Relaxed surfaces of Ba2SrAs4 (Fdd2)

Miller indices refer to the conventional cell with roughly a = 15.7 Å, b = 19.0 Å, c = 6.1 Å. A slab's termination, or an adsorbate's site, needn't be the most stable one. Unless it was free, the lattice is the bulk crystal's, which may come from another functional.

A (100) slab (16 As, 8 Ba and 4 Sr atoms), relaxed in r2SCAN+rVV10:
28
Lattice="6.0783 0 0 -3.0392 9.3765 0 0 0 30.2631" pbc="T T F"
As 4.445 4.831 8.298
Ba 4.277 1.716 9.349
Sr 1.373 4.835 9.404
Ba -1.554 7.841 9.511
As 1.22 1.863 10.081
As 4.35 4.81 10.723
As 1.556 7.792 10.687
As 0.038 3.096 11.776
As 0.037 9.243 12.012
Sr 3.041 9.341 13.089
Ba 3.072 2.996 13.162
Ba 0.114 6.127 13.241
As 0.034 9.208 14.527
As 3.203 6.005 14.671
As 4.722 1.317 15.592
As 1.554 4.519 15.736
Ba 1.634 1.439 17.022
Ba 1.552 7.684 17.101
Sr 4.56 4.653 17.174
As 1.557 4.554 18.252
As -1.482 7.785 18.487
As 5.87 0.122 19.54
As 3.075 3.104 19.576
As -0.3 6.552 20.182
Ba -0.034 3.153 20.752
Sr 2.892 0.146 20.859
Ba 2.757 6.404 20.914
As 5.965 0.143 21.965

A (010) slab (16 As, 8 Ba and 4 Sr atoms), relaxed in r2SCAN+rVV10:
28
Lattice="6.0783 0 0 -3.0392 7.7045 0 0 0 32.9402" pbc="T T F"
Ba 5.983 0.16 7.868
As 3.004 1.404 8.004
As 1.406 5.089 9.262
As 1.453 2.596 9.484
Sr 4.434 3.688 9.65
As 3.015 6.282 10.766
Ba -0.042 7.639 10.979
Ba 1.55 3.884 12.557
As 4.604 2.393 12.662
Sr 5.995 0.019 14.131
As 2.962 1.279 14.134
As -0.063 6.457 14.131
As 1.568 5.313 15.599
Ba -1.49 3.873 15.66
Ba 3.069 0.021 17.28
As 0.048 1.461 17.341
As 4.496 2.605 18.809
Sr 1.436 3.871 18.809
As -1.597 5.131 18.806
As 0.045 6.245 20.278
Ba 0.031 0.032 20.383
Ba 4.517 3.787 21.962
As 1.495 2.43 22.174
Sr -0.125 7.54 23.29
As 2.973 6.448 23.456
As -0.114 1.236 23.679
As -1.554 5.256 24.937
Ba 1.424 4.012 25.072

A (101) slab (32 As, 16 Ba and 8 Sr atoms), relaxed in r2SCAN+rVV10 with the first 18 atoms held:
56
Lattice="8.2823 0 0 0 18.753 0 0 0 27.5566" pbc="T T F"
As 1.208 0 11.653
As 5.349 14.064 11.653
As 5.488 1.476 11.824
As 1.347 12.589 11.824
As 1.888 4.689 13.554
As 6.029 9.376 13.554
As 5.81 15.541 13.585
As 1.669 17.277 13.585
Sr 7.208 0 14.002
Sr 3.067 14.065 14.002
Ba 3.04 1.538 14.104
Ba 7.158 6.226 14.095
Ba 3.017 7.839 14.095
Ba 7.181 12.527 14.104
As 4.234 4.688 14.48
As 0.093 9.377 14.48
As 0.232 3.212 14.651
As 4.373 10.852 14.651
As 4.22 4.704 7.805
As 0.078 9.361 7.805
Ba 1.226 6.214 8.438
Ba 5.367 7.851 8.438
Ba 5.283 1.795 8.587
Ba 1.142 12.27 8.587
As 6.525 4.785 8.803
As 2.384 9.279 8.803
As 2.621 3.329 9.053
As 6.762 10.735 9.053
As 3.002 14.077 10.705
As 7.143 18.741 10.705
As 7.079 6.176 10.803
As 2.938 7.889 10.803
Ba 0.107 3.125 11.18
Sr 4.256 4.852 11.165
Sr 0.115 9.213 11.165
Ba 4.248 10.94 11.18
Ba 0.004 15.631 11.373
Ba 4.145 17.187 11.373
As 4.841 0 16.345
As 0.7 14.065 16.345
As 4.718 6.149 16.454
As 0.577 7.916 16.454
Sr 2.04 4.671 16.735
Sr 6.181 9.394 16.735
Ba 5.993 3.138 16.857
Ba 1.852 10.927 16.857
Ba 5.864 15.478 16.948
Ba 1.722 17.34 16.948
As 7.116 0.085 17.361
As 2.975 13.979 17.361
As 3.267 1.549 17.569
As 7.408 12.516 17.569
As 3.373 15.523 19.219
As 7.514 17.295 19.219
Sr 0.549 14.524 19.459
Sr 4.69 18.294 19.459

A (111) slab (16 As, 8 Ba and 4 Sr atoms), relaxed in r2SCAN+rVV10 with the first 13 atoms held:
28
Lattice="8.2823 0 0 1.1152 9.7935 0 0 0 26.0859" pbc="T T F"
As 7.718 2.888 11.113
Ba 2.245 4.649 11.072
Sr 6.412 6.151 11.419
As 9.156 7.684 11.445
As 5.015 9.347 11.947
Sr 1.156 0.846 12.772
Ba 5.27 2.289 13.314
As 4.118 5.464 13.697
As 2.462 3.734 14.321
As 6.465 5.196 14.583
Ba 1.106 6.78 14.658
As 7.144 0.159 15.05
Ba 5.247 8.324 15.124
Ba 7.426 4.091 8.084
As 6.348 7.115 8.175
As 4.737 5.439 8.966
As 8.661 6.902 9.133
Ba 3.355 8.388 9.255
As 1.081 1.796 9.589
Ba 6.366 0.094 9.799
As 3.421 1.514 10.472
As 2.318 9.691 16.087
Ba 8.245 2.999 16.408
As 5.555 1.22 16.654
Sr 4.192 4.639 16.76
As 6.924 5.966 16.883
As 2.756 7.614 17.362
Sr 8.229 8.639 17.908

A (311) slab (24 As, 12 Ba and 6 Sr atoms), relaxed in r2SCAN+rVV10 with the first 17 atoms held:
42
Lattice="9.8567 0 0 -2.8112 11.6011 0 0 0 27.5785" pbc="T T F"
Ba 6.053 7.611 11.74
Sr 8.954 2.082 11.998
As 3.083 5.976 11.991
As 5.169 10.758 12.609
As 8.012 5.093 12.985
Sr 2.151 8.964 12.958
Ba 4.988 3.6 13.33
As -0.943 7.347 13.466
As 2.115 1.947 13.821
As 4.021 0.373 13.946
As 3.985 6.719 14.173
Ba -1.815 10.465 14.309
Ba 1.125 5.036 14.639
As 8.012 3.418 14.872
Ba 6.99 0.333 15.58
Sr 7.08 6.405 15.838
As 1.209 10.299 15.831
Ba 8.076 2.999 7.683
As 5.198 1.769 8.41
As 0.103 0.751 9.106
Sr 3.81 4.453 9.209
Ba 4.088 10.77 9.49
As 0.931 3.031 9.588
As 6.796 5.121 9.569
As 3.102 7.522 9.981
As 1.3 9.135 9.992
As 6.235 2.815 10.347
Ba 0.045 6.168 10.471
Ba 3.015 0.575 10.651
As 7.06 10.72 10.992
As 6.1 3.485 16.447
Sr 3.145 1.815 16.815
As 6.206 9.534 16.799
Ba 3.141 7.703 17.121
As -0.002 0.174 17.616
As 0.162 6.262 17.601
As 1.965 4.716 17.862
Ba 8.875 3.304 18.077
As 2.065 11.02 18.059
Ba -0.758 9.322 18.408
As 6.095 7.931 18.64
Sr 4.827 10.559 19.326

A (311) slab (24 As, 12 Ba and 6 Sr atoms), relaxed in r2SCAN+rVV10 with the first 17 atoms held:
42
Lattice="9.8567 0 0 -2.8112 11.6011 0 0 0 27.5785" pbc="T T F"
Ba 6.053 7.611 11.74
Sr 8.954 2.082 11.998
As 3.083 5.976 11.991
As 5.169 10.758 12.609
As 8.012 5.093 12.985
Sr 2.151 8.964 12.958
Ba 4.988 3.6 13.33
As -0.943 7.347 13.466
As 2.115 1.947 13.821
As 4.021 0.373 13.946
As 3.985 6.719 14.173
Ba -1.815 10.465 14.309
Ba 1.125 5.036 14.639
As 8.012 3.418 14.872
Ba 6.99 0.333 15.58
Sr 7.08 6.405 15.838
As 1.209 10.299 15.831
Ba 8.104 3.024 7.678
As 5.241 1.789 8.478
As 0.109 0.748 9.106
Sr 3.811 4.475 9.191
As 6.786 5.218 9.467
Ba 4.105 10.751 9.482
As 0.941 3.029 9.599
As 3.093 7.523 9.982
As 1.301 9.141 9.991
As 6.289 2.942 10.347
Ba 0.032 6.17 10.464
Ba 3.01 0.573 10.658
As 7.064 10.721 10.992
As 6.1 3.486 16.447
Sr 3.145 1.816 16.813
As 6.201 9.527 16.795
Ba 3.139 7.702 17.12
As -0.007 0.17 17.612
As 0.162 6.259 17.607
As 1.964 4.71 17.859
Ba 8.875 3.301 18.075
As 2.063 11.022 18.059
Ba -0.759 9.32 18.403
As 6.092 7.926 18.638
Sr 4.827 10.555 19.325
